Relaxed structures from a DFT study of W on Si's site in SiC (P63mc)

They can include metastable forms and reference structures, such as a clean host or a free molecule. Learned potentials proposed many of the starting structures, and made any amorphous part.

A periodic cell (C200Si199W, net moment 2 μB), relaxed in r2SCAN:
400
Lattice="15.3893 0 0 -7.6947 13.3275 0 0 0 20.1545" pbc="T T T"
Si 0 0 0
Si 3.077 0 0.001
Si 6.155 0 0
Si 9.233 0.001 -0.001
Si 12.31 0.001 -0.001
Si -1.54 2.666 0
Si 1.539 2.666 0
Si 4.616 2.666 0
Si 7.695 2.666 0
Si 10.772 2.666 -0.001
Si -3.079 5.331 -0.001
Si -0.001 5.332 -0.001
Si 3.077 5.332 -0.002
Si 6.156 5.332 -0.001
Si 9.233 5.331 -0.001
Si -4.617 7.996 0
Si -1.54 7.996 -0.001
Si 1.538 7.997 -0.001
Si 4.616 7.997 -0.001
Si 7.694 7.996 -0.001
Si -6.156 10.663 0
Si -3.078 10.663 0
Si 0 10.662 -0.002
Si 3.077 10.662 -0.001
Si 6.155 10.662 -0.002
C 0 0 1.89
C 3.077 0 1.89
C 6.155 0 1.89
C 9.234 0.001 1.887
C 12.31 0.001 1.887
C -1.54 2.666 1.889
C 1.539 2.666 1.89
C 4.616 2.666 1.89
C 7.695 2.666 1.889
C 10.772 2.666 1.889
C -3.079 5.331 1.889
C -0.001 5.332 1.887
C 3.077 5.333 1.886
C 6.156 5.332 1.887
C 9.233 5.331 1.889
C -4.617 7.996 1.889
C -1.539 7.996 1.887
C 1.539 7.997 1.887
C 4.616 7.997 1.888
C 7.694 7.996 1.887
C -6.156 10.663 1.89
C -3.078 10.663 1.89
C 0 10.662 1.886
C 3.077 10.662 1.887
C 6.154 10.662 1.886
Si -0.002 1.778 2.518
Si 3.077 1.776 2.521
Si 6.156 1.778 2.518
Si 9.233 1.777 2.519
Si 12.311 1.777 2.519
Si -1.54 4.443 2.519
Si 1.539 4.445 2.516
Si 4.616 4.445 2.516
Si 7.694 4.443 2.519
Si 10.772 4.443 2.519
Si -3.078 7.108 2.519
Si 0 7.109 2.517
Si 3.077 7.109 2.518
Si 6.155 7.109 2.517
Si 9.233 7.108 2.519
Si -4.617 9.773 2.518
Si -1.538 9.773 2.516
Si 1.539 9.774 2.518
Si 4.616 9.774 2.518
Si 7.692 9.773 2.516
Si -6.155 12.44 2.521
Si -3.08 12.44 2.521
Si 0.001 12.438 2.516
Si 3.077 12.439 2.517
Si 6.154 12.438 2.516
C -0.002 1.778 4.412
C 3.077 1.776 4.42
C 6.156 1.778 4.412
C 9.233 1.777 4.414
C 12.311 1.777 4.414
C -1.539 4.443 4.414
C 1.539 4.447 4.409
C 4.616 4.447 4.409
C 7.694 4.443 4.414
C 10.772 4.443 4.415
C -3.078 7.108 4.414
C 0 7.109 4.412
C 3.077 7.109 4.413
C 6.154 7.109 4.412
C 9.233 7.108 4.414
C -4.617 9.773 4.412
C -1.536 9.772 4.409
C 1.539 9.773 4.413
C 4.615 9.773 4.413
C 7.691 9.772 4.409
C -6.155 12.44 4.42
C -3.08 12.44 4.42
C 0.003 12.437 4.409
C 3.077 12.438 4.412
C 6.152 12.437 4.409
Si 9.235 -0.001 5.035
Si 12.309 -0.001 5.035
Si -1.54 2.666 5.037
Si 1.537 2.672 5.03
Si 4.618 2.672 5.03
Si 7.695 2.666 5.037
Si 10.772 2.666 5.038
Si -3.078 5.331 5.038
Si 0 5.333 5.035
Si 3.077 5.333 5.036
Si 6.155 5.333 5.035
Si 9.233 5.332 5.038
Si -4.617 7.996 5.037
Si -1.538 7.996 5.035
Si 1.539 7.997 5.036
Si 4.616 7.997 5.036
Si 7.692 7.996 5.035
Si -3.074 10.658 5.03
Si 0.001 10.661 5.036
Si 3.077 10.662 5.036
Si 6.153 10.661 5.036
Si 9.228 10.658 5.03
Si -1.533 13.326 5.03
Si 7.688 13.326 5.03
Si 3.077 0 5.052
C -1.541 2.667 6.928
C 1.535 2.68 6.913
C 4.62 2.68 6.913
C 7.695 2.667 6.928
C 10.772 2.666 6.927
C -3.078 5.332 6.927
C -0.001 5.335 6.923
C 3.077 5.333 6.925
C 6.155 5.335 6.924
C 9.233 5.332 6.927
C -4.617 7.996 6.928
C -1.536 7.995 6.924
C 1.539 7.997 6.926
C 4.615 7.997 6.926
C 7.691 7.995 6.924
C -3.068 10.652 6.913
C 0.001 10.661 6.925
C 3.077 10.662 6.926
C 6.154 10.661 6.925
C 9.222 10.652 6.913
C -1.526 13.324 6.913
C 1.542 13.326 6.923
C 4.613 13.326 6.924
C 7.68 13.324 6.913
C 3.077 0 6.975
Si 1.5 0.911 7.537
Si 4.655 0.911 7.537
Si -4.617 11.506 7.537
Si 7.703 0.888 7.556
Si 10.772 0.888 7.557
Si 13.841 0.888 7.556
Si -0.004 3.563 7.556
Si 3.077 3.556 7.553
Si 6.159 3.563 7.556
Si 9.234 3.555 7.558
Si 12.31 3.555 7.558
Si -1.539 6.22 7.557
Si 1.538 6.221 7.557
Si 4.616 6.221 7.557
Si 7.693 6.22 7.557
Si 10.772 6.219 7.558
Si -3.073 8.878 7.556
Si 0.001 8.885 7.557
Si 3.077 8.885 7.557
Si 6.154 8.885 7.557
Si 9.228 8.878 7.556
Si -1.538 11.55 7.553
Si 1.54 11.55 7.557
Si 4.615 11.55 7.557
Si 7.693 11.55 7.553
C 1.392 0.973 9.403
C 4.762 0.973 9.403
C -4.617 11.382 9.403
C 7.727 0.891 9.452
C 10.772 0.89 9.452
C 13.817 0.891 9.452
C -0.019 3.582 9.452
C 3.077 3.556 9.452
C 6.173 3.582 9.452
C 9.236 3.556 9.453
C 12.307 3.556 9.453
C -1.54 6.219 9.452
C 1.538 6.223 9.453
C 4.617 6.223 9.453
C 7.695 6.219 9.452
C 10.772 6.216 9.453
C -3.064 8.856 9.452
C 0.002 8.884 9.453
C 3.077 8.885 9.453
C 6.153 8.884 9.453
C 9.218 8.856 9.452
C -1.538 11.55 9.452
C 1.541 11.55 9.453
C 4.614 11.55 9.453
C 7.692 11.55 9.452
W 3.077 0 9.977
Si 6.2 0.003 10.082
Si 9.246 -0.001 10.079
Si 12.298 -0.001 10.079
Si 15.344 0.003 10.082
Si 1.514 2.704 10.082
Si 4.641 2.704 10.082
Si 7.701 2.67 10.076
Si 10.772 2.666 10.076
Si 13.843 2.67 10.076
Si -3.079 5.331 10.076
Si -0.006 5.343 10.079
Si 3.077 5.336 10.077
Si 6.16 5.343 10.079
Si 9.233 5.331 10.076
Si -1.532 7.987 10.079
Si 1.54 7.998 10.077
Si 4.615 7.998 10.077
Si 7.687 7.987 10.079
Si 10.772 7.989 10.076
Si -3.058 10.622 10.082
Si 9.212 10.622 10.082
Si 0.003 10.66 10.077
Si 3.077 10.661 10.077
Si 6.151 10.66 10.077
C 3.077 0 12.043
C 6.161 0 11.97
C 9.236 -0.001 11.968
C 12.308 -0.001 11.969
C 15.383 0 11.97
C -1.54 2.666 11.966
C 1.536 2.671 11.97
C 4.618 2.671 11.97
C 7.695 2.666 11.966
C 10.772 2.666 11.966
C -3.078 5.331 11.966
C -0.001 5.335 11.968
C 3.077 5.333 11.968
C 6.155 5.335 11.969
C 9.233 5.331 11.966
C -4.617 7.996 11.966
C -1.537 7.995 11.969
C 1.539 7.997 11.967
C 4.616 7.997 11.967
C 7.691 7.995 11.969
C -3.075 10.658 11.97
C 0.001 10.662 11.968
C 3.077 10.662 11.967
C 6.154 10.662 11.968
C 9.23 10.658 11.97
Si -0.001 1.778 12.598
Si 3.077 1.787 12.611
Si 6.156 1.778 12.598
Si 9.234 1.777 12.597
Si 12.31 1.777 12.597
Si -1.539 4.444 12.597
Si 1.537 4.447 12.601
Si 4.617 4.447 12.601
Si 7.694 4.444 12.597
Si 10.772 4.443 12.596
Si -3.078 7.108 12.597
Si 0 7.109 12.6
Si 3.077 7.109 12.598
Si 6.154 7.109 12.6
Si 9.232 7.108 12.597
Si -4.617 9.773 12.598
Si -1.537 9.771 12.601
Si 1.539 9.773 12.598
Si 4.615 9.773 12.598
Si 7.691 9.771 12.601
Si -6.165 12.435 12.612
Si -3.07 12.435 12.612
Si 0.003 12.438 12.601
Si 3.077 12.438 12.6
Si 6.151 12.439 12.601
C 0 1.777 14.495
C 3.077 1.786 14.507
C 6.155 1.777 14.495
C 9.233 1.777 14.493
C 12.311 1.777 14.493
C -1.539 4.443 14.493
C 1.538 4.445 14.496
C 4.617 4.445 14.496
C 7.694 4.443 14.493
C 10.772 4.443 14.492
C -3.078 7.108 14.493
C 0 7.109 14.495
C 3.077 7.109 14.494
C 6.155 7.109 14.495
C 9.233 7.108 14.493
C -4.617 9.775 14.495
C -1.538 9.772 14.496
C 1.539 9.774 14.494
C 4.616 9.774 14.494
C 7.692 9.772 14.496
C -6.164 12.435 14.507
C -3.071 12.435 14.507
C 0.002 12.439 14.496
C 3.077 12.439 14.495
C 6.153 12.439 14.496
Si 3.077 0 15.116
Si 6.158 0 15.121
Si 9.234 0.001 15.117
Si 12.31 0.001 15.117
Si 15.386 0 15.121
Si -1.539 2.666 15.116
Si 1.537 2.669 15.121
Si 4.617 2.669 15.121
Si 7.694 2.666 15.116
Si 10.772 2.666 15.116
Si -3.079 5.331 15.116
Si -0.001 5.332 15.117
Si 3.077 5.333 15.118
Si 6.156 5.332 15.117
Si 9.233 5.331 15.116
Si -4.617 7.997 15.116
Si -1.539 7.996 15.117
Si 1.539 7.997 15.117
Si 4.616 7.997 15.117
Si 7.694 7.996 15.117
Si -3.077 10.66 15.121
Si 0 10.662 15.118
Si 3.077 10.662 15.117
Si 6.154 10.662 15.118
Si 9.231 10.66 15.121
C -0.002 0.001 17.009
C 3.077 0 17.007
C 6.157 0.001 17.01
C 9.233 0.001 17.006
C 12.311 0.001 17.006
C -1.54 2.666 17.006
C 1.537 2.667 17.009
C 4.618 2.667 17.009
C 7.694 2.666 17.006
C 10.772 2.666 17.005
C -3.079 5.331 17.005
C -0.001 5.331 17.006
C 3.077 5.332 17.007
C 6.156 5.331 17.006
C 9.233 5.331 17.005
C -4.617 7.997 17.006
C -1.54 7.996 17.006
C 1.538 7.997 17.006
C 4.616 7.997 17.006
C 7.694 7.996 17.006
C -6.156 10.661 17.01
C -3.078 10.661 17.009
C 0 10.662 17.007
C 3.077 10.662 17.006
C 6.155 10.662 17.007
Si 1.538 0.889 17.637
Si 4.616 0.889 17.637
Si 7.695 0.89 17.638
Si 10.772 0.889 17.636
Si 13.849 0.89 17.638
Si -0.001 3.555 17.638
Si 3.077 3.555 17.637
Si 6.156 3.555 17.638
Si 9.233 3.555 17.635
Si 12.311 3.555 17.635
Si -1.54 6.22 17.636
Si 1.538 6.22 17.636
Si 4.617 6.22 17.636
Si 7.695 6.22 17.636
Si 10.772 6.22 17.635
Si -3.079 8.885 17.638
Si -0.001 8.885 17.636
Si 3.077 8.885 17.636
Si 6.155 8.885 17.636
Si 9.233 8.885 17.638
Si -4.617 11.551 17.637
Si -1.539 11.551 17.637
Si 1.539 11.551 17.636
Si 4.616 11.551 17.636
Si 7.694 11.551 17.637
C 1.539 0.889 19.533
C 4.616 0.889 19.533
C 7.694 0.889 19.533
C 10.772 0.89 19.531
C 13.85 0.889 19.533
C -0.001 3.554 19.533
C 3.077 3.555 19.532
C 6.156 3.554 19.533
C 9.233 3.555 19.531
C 12.311 3.555 19.531
C -1.54 6.22 19.531
C 1.538 6.22 19.531
C 4.617 6.22 19.531
C 7.695 6.22 19.531
C 10.772 6.22 19.531
C -3.079 8.885 19.533
C -0.001 8.885 19.531
C 3.077 8.885 19.531
C 6.155 8.885 19.531
C 9.233 8.885 19.533
C -4.617 11.551 19.533
C -1.539 11.551 19.532
C 1.539 11.551 19.531
C 4.616 11.551 19.531
C 7.694 11.551 19.532
